Relaxed structures from a DFT study of Al on Si's site in SiC (P63mc); 4H polytype, on the hexagonal site of Si

They can include metastable forms, forms that only their symmetry keeps from distorting, and reference structures, such as a clean host or a free molecule. Many lattices were held, and may come from another functional. Learned potentials proposed many of the starting structures, and made any amorphous part.

A supercell with the defect (1 Al, 80 C and 79 Si atoms, net moment 1 μB), relaxed in HSE06:
160
Lattice="-6.1558 10.6622 0 7.6948 -2.6655 -10.0772 -12.3116 -5.3311 0" pbc="T T T"
Si -9.22 0.007 -10.072
Si 4.615 2.669 -10.075
Si 1.54 7.991 -10.075
C -6.154 -5.332 -8.187
C -3.08 -5.333 -8.187
C -7.692 -2.665 -8.187
C -4.615 -2.666 -8.186
C -1.542 -2.669 -8.187
C 1.536 -2.664 -8.188
C 4.609 -2.66 -8.191
C -9.159 0.036 -8.219
C -6.135 0.001 -8.188
C -3.073 0.001 -8.187
C -0.008 -0.014 -8.188
C 3.081 -0.011 -8.19
C 1.533 2.569 -8.227
C -10.771 2.66 -8.186
C -7.685 2.678 -8.187
C -4.617 2.668 -8.189
C -1.543 2.666 -8.189
C -6.161 5.336 -8.187
C -3.1 5.333 -8.19
C -0.082 5.364 -8.225
Si -4.615 -6.225 -7.556
Si -6.154 -3.551 -7.557
Si -3.08 -3.556 -7.557
Si -0.003 -3.552 -7.557
Si -7.687 -0.872 -7.564
Si -4.61 -0.886 -7.558
Si -1.542 -0.892 -7.556
Si 1.537 -0.885 -7.555
Si 4.624 -0.885 -7.552
Si -9.218 1.77 -7.564
Si -6.153 1.778 -7.559
Si -3.078 1.78 -7.559
Si 0.001 1.773 -7.558
Si 3.079 1.783 -7.555
Si -7.695 4.446 -7.557
Si -4.626 4.445 -7.558
Si -1.548 4.455 -7.562
Si -3.081 7.109 -7.556
Si 0 7.102 -7.558
Al 1.548 4.455 -7.545
C -7.695 -6.221 -5.661
C -9.235 -3.553 -5.661
C -6.157 -3.556 -5.663
C -3.08 -3.556 -5.663
C -7.694 -0.888 -5.663
C -4.617 -0.889 -5.662
C -1.541 -0.889 -5.662
C 1.537 -0.888 -5.662
C -12.313 1.772 -5.663
C -9.233 1.772 -5.664
C -6.156 1.777 -5.663
C -3.08 1.777 -5.664
C -0.002 1.777 -5.66
C -10.774 4.439 -5.662
C -7.697 4.442 -5.662
C -4.621 4.443 -5.663
C -1.543 4.444 -5.663
C -6.158 7.109 -5.663
C -3.081 7.108 -5.662
C -10.773 -0.89 -5.574
Si -6.156 -5.332 -5.038
Si -10.776 -2.657 -5.024
Si -7.697 -2.663 -5.04
Si -4.619 -2.666 -5.041
Si -1.541 -2.666 -5.039
Si -12.306 -0.011 -5.025
Si -9.242 -0.008 -5.026
Si -6.158 -0.001 -5.04
Si -3.079 0.001 -5.041
Si -0.002 0.002 -5.037
Si 3.075 0.002 -5.037
Si -10.772 2.658 -5.041
Si -7.698 2.661 -5.042
Si -4.618 2.665 -5.042
Si -1.54 2.667 -5.041
Si -9.235 5.329 -5.04
Si -6.158 5.331 -5.04
Si -3.079 5.33 -5.038
Si -4.619 7.997 -5.038
Si -1.538 7.991 -5.038
C -9.233 -5.33 -3.151
C -4.62 -2.666 -3.154
C -3.077 0.003 -3.153
C -13.849 2.664 -3.151
C -7.696 2.664 -3.153
C -4.614 2.666 -3.154
C -9.235 5.33 -3.151
C -6.156 5.332 -3.152
C -7.696 7.997 -3.151
C -4.616 7.998 -3.15
C -10.773 -2.676 -3.133
C -7.696 -2.665 -3.15
C -12.32 0.004 -3.134
C -9.225 0.004 -3.134
C -6.155 0.001 -3.149
C 0 -0.002 -3.148
C -10.772 2.664 -3.15
C -1.538 2.666 -3.149
C -12.312 5.331 -3.15
C -3.079 5.332 -3.149
Si -10.772 -4.447 -2.511
Si -7.694 -4.441 -2.52
Si -12.311 -1.777 -2.514
Si -9.235 -1.777 -2.515
Si -6.157 -1.776 -2.521
Si -3.083 -1.776 -2.526
Si -13.852 0.889 -2.512
Si -10.772 0.887 -2.516
Si -7.693 0.889 -2.515
Si -4.616 0.889 -2.522
Si -1.538 0.888 -2.519
Si -15.385 3.555 -2.522
Si -12.31 3.553 -2.52
Si -9.233 3.553 -2.521
Si -6.157 3.55 -2.528
Si -3.077 3.555 -2.52
Si -10.773 6.22 -2.521
Si -7.697 6.219 -2.521
Si -4.616 6.22 -2.518
Si -6.156 8.884 -2.516
C -10.771 -4.447 -0.617
C -12.311 -1.777 -0.619
C -9.234 -1.777 -0.619
C -6.159 -1.774 -0.625
C -13.851 0.891 -0.618
C -10.772 0.89 -0.62
C -7.693 0.889 -0.62
C -4.616 0.889 -0.626
C -1.536 0.888 -0.623
C -6.155 3.543 -0.641
C -15.378 3.559 -0.638
C -12.307 3.556 -0.625
C -9.232 3.555 -0.625
C -3.075 3.555 -0.624
C -13.848 6.223 -0.624
C -10.772 6.222 -0.625
C -7.696 6.219 -0.629
C -4.615 6.22 -0.626
C -9.244 8.891 -0.641
C -6.155 8.883 -0.624
Si -10.773 -2.668 0.001
Si -7.697 -2.664 0
Si -12.313 0.001 0.001
Si -9.235 0 0
Si -6.156 0.003 0
Si -3.076 0 -0.004
Si -13.848 2.669 0
Si -10.771 2.667 0
Si -7.693 2.667 0
Si -4.615 2.668 -0.004
Si -1.538 2.665 0
Si -15.386 5.33 0
Si -12.311 5.333 -0.002
Si -9.232 5.334 0
Si -6.154 5.326 -0.004
Si -10.776 8 -0.002
Si -7.703 8.003 0
